Na3Li3H4At2 (C222)

Na3Li3H4At2 was modelled from Na3H2At (Immm; itself a constructed crystal) by replacing 50% of the Na by Li in an ordered pattern.

Method
We optimised the atoms and lattice with plane-wave r2SCAN in our DFT code, keeping the symmetry. We then ran the hybrid HSE06 (VASP) on the result. For comparison we relaxed it with PBEsol (our DFT code).

Computing times, on virtual CPUs of a shared AMD EPYC server
Method | k-points | One run
r2SCAN (our DFT code) | 5×4×5 | 77 s on 1 CPU
PBEsol (our DFT code) | 5×4×5 | 68 s on 1 CPU
r2SCAN+D3(BJ) (VASP) | 5×4×5 | not given
HSE06 (VASP) | 3×3×3 | not given
HISS (our DFT code) | 3×3×3 | 77 s on 2 CPUs
One run is the wall time to compute the 12-atom cell from scratch, at fixed geometry with those k-points, plus any analysis of its bands, orbitals and charges, which differs between methods.

Spin-orbit coupling splits the 6p bands of At by 2 eV or more, so the gaps, masses and densities of states of a method without it are rough.

Structure
data_Na3Li3H4At2
_symmetry_space_group_name_H-M 'C222'
_symmetry_Int_Tables_number 21
_cell_length_a 6.218
_cell_length_b 11.008
_cell_length_c 6.233
_cell_angle_alpha 90
_cell_angle_beta 90
_cell_angle_gamma 90
loop_
_atom_site_label
_atom_site_fract_x
_atom_site_fract_y
_atom_site_fract_z
H1 0.2656 0.0712 0.7282
Li1 0.25 0.25 0.7297
Na1 0 0 0
Li2 0 0.5 0.5
Na2 0 0.5 0
Na3 0 0 0.5
At1 0.25 0.25 0.2379

Na has 4 At at 3.49 to 3.56 and 4 H at 2.32 to 2.49 Å.

Properties
Band gap (eV): r2SCAN gives 3.62, HSE06 gives 3.92, PBEsol gives 2.86
Formation energy (eV/atom): r2SCAN gives −0.667, PBEsol gives −0.564
Volume per atom (Å³): r2SCAN gives 17.78, PBEsol gives 17.23
Mean static permittivity: r2SCAN gives 14.6, PBEsol gives 13.5
Bulk modulus (GPa): PBEsol gives 23
Harmonic-mean electron mass (m_e): r2SCAN gives 0.478

In r2SCAN the gap is indirect; the valence edge is mainly At p and H s.

Stability
At 0 K, r2SCAN finds no imaginary vibration at the zone centre.